Relaxed point defects in ZnO (F-43m)

Each is one defect in a periodic cell, named by the atoms that it adds and removes. Nearby atoms may have rearranged, and its site needn't be the most stable one. Unless it was free, the lattice is the bulk crystal's, which may come from another functional.

Au in place of one Zn atom (AuO27Zn26, charge +1), loosely relaxed in r2SCAN:
54
Lattice="-6.8291 0 6.8291 0 6.8291 6.8291 -6.8291 6.8291 0" pbc="T T T"
Zn -4.618 6.835 2.22
Zn -4.447 2.241 2.252
Zn -0.054 2.3 2.287
Zn -6.653 4.42 2.387
Zn -9.12 6.786 2.384
O -3.37 3.412 3.411
O -7.958 7.941 3.436
O -5.625 5.678 3.457
Zn -6.675 2.363 4.449
Zn -0.049 4.54 4.531
Zn -4.58 9.106 4.532
Zn -4.446 4.571 4.585
Zn -6.8 6.811 4.568
Zn -9.108 9.071 4.568
O -5.633 3.45 5.683
O -7.974 5.679 5.668
O -3.297 5.721 5.73
O -10.279 7.948 5.684
O -5.66 7.949 5.701
O -7.965 10.21 5.704
Zn -4.609 2.218 6.823
Zn -9.125 2.385 6.791
Zn -6.809 4.571 6.801
Zn -9.114 6.815 6.804
Zn -4.515 6.828 6.827
Zn -6.809 9.077 6.832
Au -0.65 6.824 6.856
Zn -9.114 11.27 6.864
O -7.968 3.447 7.944
O -10.288 5.704 7.939
O -5.669 5.703 7.943
O -3.295 7.929 7.935
O -7.98 7.957 7.947
O -12.624 7.969 7.957
O -10.302 10.194 7.966
O -5.621 10.182 7.962
O -7.97 12.264 8.21
Zn -4.588 4.536 9.095
Zn -9.126 4.586 9.064
Zn -6.819 6.835 9.07
Zn -9.107 9.089 9.087
O -7.973 5.706 10.207
O -10.302 7.972 10.19
O -5.636 7.96 10.184
O -12.557 10.242 10.237
O -7.974 10.219 10.231
O -10.304 12.493 10.266
Zn -9.125 6.863 11.274
Zn -4.615 6.805 11.409
Zn -9.105 11.367 11.358
O -7.977 8.177 12.299
O -10.296 10.275 12.488
O -12.617 12.522 12.514
Zn -11.439 11.415 13.627

Au in place of one Zn atom (AuO27Zn26, charge +3), loosely relaxed in r2SCAN:
54
Lattice="-6.8291 0 6.8291 0 6.8291 6.8291 -6.8291 6.8291 0" pbc="T T T"
Zn -4.472 4.506 0.186
Zn -4.443 2.236 2.25
Zn -0.091 2.167 2.155
Zn -4.471 6.741 2.317
Zn -6.736 4.486 2.365
O -3.299 3.381 3.385
O -5.599 5.648 3.438
O -7.933 7.878 3.377
Zn -0.214 4.291 4.285
Zn -4.473 0.192 4.514
Zn -6.739 2.373 4.495
Zn -4.416 4.539 4.538
Zn -9.02 9.045 4.534
Zn -4.613 9.083 4.507
Zn -6.781 6.766 4.55
O -5.599 3.443 5.657
O -7.964 5.66 5.658
O -3.251 5.715 5.718
O -5.663 7.924 5.678
O -10.168 7.965 5.701
O -7.895 10.205 5.706
Zn -4.474 2.323 6.747
Zn -6.785 4.558 6.768
O -12.777 6.825 6.814
Zn -9.006 6.831 6.822
Zn -4.546 6.782 6.786
Au -1.108 6.817 6.816
Zn -6.754 9.045 6.844
Zn -9.151 11.165 6.833
O -12.382 7.83 7.832
O -7.945 3.382 7.875
O -5.67 5.681 7.934
O -3.279 7.878 7.884
O -10.17 5.7 7.952
O -7.936 7.982 7.979
O -10.296 10.183 8.014
O -5.643 10.204 7.999
O -8.144 12.253 8.221
Zn -9.032 4.536 9.041
Zn -4.61 4.519 9.087
Zn -6.763 6.85 9.05
Zn -9.066 9.111 9.108
Zn -9.224 13.565 9.301
O -12.595 10.124 10.121
O -7.907 5.704 10.203
O -10.297 8.009 10.176
O -5.655 7.995 10.22
O -7.984 10.261 10.265
O -10.427 12.471 10.357
Zn -9.152 6.839 11.169
Zn -9.135 11.378 11.378
O -8.143 8.219 12.26
O -10.43 10.349 12.462
Zn -9.234 9.298 13.565

Au in place of one Zn atom (AuO27Zn26, charge -1), loosely relaxed in r2SCAN:
54
Lattice="-6.8291 0 6.8291 0 6.8291 6.8291 -6.8291 6.8291 0" pbc="T T T"
Zn -2.358 2.357 0.134
Zn -4.477 4.477 0.135
Zn -4.553 2.276 2.321
Zn -6.836 4.599 2.273
Zn -2.276 4.552 2.322
Zn -9.061 6.82 2.273
Zn -4.592 6.84 2.275
Zn -6.819 9.06 2.274
O -3.415 3.415 3.453
O -5.689 5.692 3.454
O -7.97 7.969 3.454
Zn -6.82 2.305 4.53
Zn -0.004 4.527 4.532
Zn -11.353 6.83 4.535
Zn -2.3 6.832 4.534
Zn -4.558 4.562 4.582
Zn -6.83 6.83 4.584
Zn -9.1 9.1 4.584
O -5.695 3.424 5.699
O -7.977 5.681 5.714
O -3.419 5.7 5.697
O -10.236 7.96 5.7
O -5.68 7.977 5.712
O -7.96 10.237 5.698
Zn -6.832 4.539 6.848
Zn -9.117 6.826 6.85
Zn -4.539 6.833 6.847
Zn -11.406 9.081 6.837
Zn -6.824 9.119 6.847
Zn -9.079 11.408 6.834
O -10.243 10.246 7.942
O -7.961 3.436 8.025
O -10.221 5.696 8.025
O -5.683 5.684 7.971
O -12.453 8.03 8.043
O -7.972 7.976 7.971
O -3.437 7.961 8.025
O -5.697 10.222 8.025
O -8.031 12.456 8.042
Zn -6.828 6.829 9.092
Zn -9.121 9.13 9.103
Zn -11.363 11.363 9.104
O -7.966 5.695 10.226
O -10.252 7.975 10.235
O -5.69 7.963 10.226
O -12.517 10.233 10.236
O -7.968 10.257 10.236
O -10.232 12.516 10.236
Zn -11.368 9.12 11.38
Zn -9.118 11.367 11.381
O -8.241 8.252 12.437
O -12.251 12.247 12.441
O -10.246 10.247 12.538
Au -6.833 6.832 12.912

Au in place of one Zn atom (AuO27Zn26, atomic moments summing to 0.9 μB), relaxed in r2SCAN:
54
Lattice="-6.8291 0 6.8291 0 6.8291 6.8291 -6.8291 6.8291 0" pbc="T T T"
Zn -2.368 2.368 0.143
Zn -4.46 4.461 0.142
Zn -6.838 4.601 2.255
Zn -9.06 6.823 2.256
Zn -4.597 6.838 2.255
Zn -6.82 9.06 2.254
Zn -4.571 2.261 2.356
Zn -2.258 4.571 2.356
O -5.698 5.7 3.428
O -7.958 7.961 3.427
O -3.414 3.416 3.459
Zn -6.847 2.352 4.531
Zn -11.31 6.812 4.533
Zn -2.348 6.846 4.533
Zn -6.809 11.307 4.53
Zn -4.571 4.573 4.569
Zn -6.829 6.83 4.58
Zn -9.086 9.088 4.569
O -5.708 3.434 5.701
O -7.974 5.685 5.709
O -3.432 5.709 5.701
O -10.225 7.951 5.7
O -5.682 7.976 5.707
O -7.948 10.227 5.7
Zn -4.559 2.27 6.807
Zn -2.267 4.562 6.807
Zn -6.839 4.559 6.858
Zn -9.101 6.821 6.858
Zn -4.557 6.84 6.858
Zn -6.819 9.101 6.857
O -10.242 10.245 7.93
O -7.967 3.446 8.032
O -10.212 5.691 8.031
O -5.695 5.696 7.989
O -12.494 7.992 7.961
O -7.962 7.964 7.988
O -3.446 7.969 8.033
O -5.692 10.215 8.031
O -7.993 12.498 7.963
Zn -6.828 6.83 9.119
Zn -9.119 9.123 9.087
Zn -11.364 11.367 9.087
O -10.269 7.98 10.211
O -12.505 10.215 10.209
O -7.981 10.274 10.212
O -10.216 12.51 10.212
O -7.944 5.713 10.303
O -5.713 7.948 10.303
Zn -11.374 9.111 11.384
Zn -9.111 11.378 11.386
O -8.217 8.219 12.469
O -10.243 10.245 12.525
O -12.27 12.269 12.471
Au -6.829 6.832 13.007

Au in place of one Zn atom (AuO27Zn26, charge +2, atomic moments summing to 2.8 μB), relaxed in r2SCAN:
54
Lattice="-6.8291 0 6.8291 0 6.8291 6.8291 -6.8291 6.8291 0" pbc="T T T"
Zn -2.32 2.33 0.042
Zn -4.515 4.51 0.04
Au -6.87 6.825 0.047
Zn -2.31 0.003 2.312
Zn -4.535 2.259 2.287
Zn -0.045 2.33 2.321
Zn -6.778 4.495 2.328
O -3.408 3.416 3.412
O -5.685 5.702 3.4
O -7.966 7.955 3.401
Zn -4.534 0.008 4.533
Zn -6.777 2.329 4.507
Zn -2.286 2.256 4.543
Zn -0.047 4.507 4.513
Zn -4.533 4.573 4.541
Zn -9.102 4.556 4.558
Zn -6.825 6.829 4.555
Zn -4.556 9.105 4.556
O -5.681 3.437 5.685
O -7.969 5.696 5.682
O -3.392 5.707 5.688
O -10.256 7.956 5.691
O -5.684 7.964 5.685
O -7.971 10.223 5.688
Zn -4.515 2.323 6.787
Zn -2.319 4.499 6.786
Zn -6.827 4.579 6.824
Zn -9.091 6.833 6.824
Zn -4.558 6.828 6.824
Zn -6.824 9.083 6.826
O -7.968 3.437 7.97
O -10.252 5.705 7.961
O -5.684 5.696 7.967
O -7.968 7.966 7.969
O -3.397 7.954 7.966
O -12.444 8.09 8.043
O -10.248 10.242 7.974
O -5.684 10.223 7.973
O -8.057 12.374 8.066
Zn -9.113 4.576 9.113
Zn -4.565 4.554 9.098
Zn -11.347 6.825 9.129
Zn -6.824 6.832 9.092
Zn -9.093 9.107 9.096
O -7.962 5.706 10.249
O -10.238 7.984 10.24
O -5.688 7.958 10.25
O -12.513 10.248 10.249
O -7.977 10.242 10.249
O -10.256 12.506 10.248
Zn -9.122 6.829 11.351
O -8.021 8.087 12.443
O -10.247 10.247 12.51
O -12.475 12.426 12.46
